Relaxed crystal structures

NaYGa4 (P-6m2), relaxed in r2SCAN:
{"group": "P-6m2", "cell": {"a": 4.383, "c": 7.101}, "sites": [["Na", "1a", 0, 0, 0], ["Y", "1b", 0, 0, 0.5], ["Ga", "2h", "1/3", "2/3", 0.197], ["Ga", "2i", "2/3", "1/3", 0.2894]]}

CaGaSn (P-6m2), relaxed in r2SCAN:
{"group": "P-6m2", "cell": {"a": 4.439, "c": 9.143}, "sites": [["Ca", "1a", 0, 0, 0], ["Ca", "1b", 0, 0, 0.5], ["Ga", "2h", "1/3", "2/3", 0.1717], ["Sn", "2i", "2/3", "1/3", 0.2691]]}

LiGaSn (P-6m2), relaxed in r2SCAN:
{"group": "P-6m2", "cell": {"a": 4.462, "c": 7.272}, "sites": [["Li", "1a", 0, 0, 0], ["Li", "1b", 0, 0, 0.5], ["Ga", "2h", "1/3", "2/3", 0.1771], ["Sn", "2i", "2/3", "1/3", 0.2955]]}

NaGaSn (P-6m2), relaxed in r2SCAN:
{"group": "P-6m2", "cell": {"a": 4.644, "c": 7.461}, "sites": [["Na", "1a", 0, 0, 0], ["Na", "1b", 0, 0, 0.5], ["Ga", "2h", "1/3", "2/3", 0.1796], ["Sn", "2i", "2/3", "1/3", 0.2914]]}

KLiGa2As2 (P-6m2), relaxed in r2SCAN:
{"group": "P-6m2", "cell": {"a": 4.04, "c": 9.406}, "sites": [["Li", "1a", 0, 0, 0], ["K", "1b", 0, 0, 0.5], ["Ga", "2h", "1/3", "2/3", 0.1391], ["As", "2i", "2/3", "1/3", 0.2402]]}

RbNaGa2As2 (P-6m2), relaxed in r2SCAN:
{"group": "P-6m2", "cell": {"a": 4.169, "c": 9.737}, "sites": [["Na", "1a", 0, 0, 0], ["Rb", "1b", 0, 0, 0.5], ["Ga", "2h", "1/3", "2/3", 0.143], ["As", "2i", "2/3", "1/3", 0.2363]]}
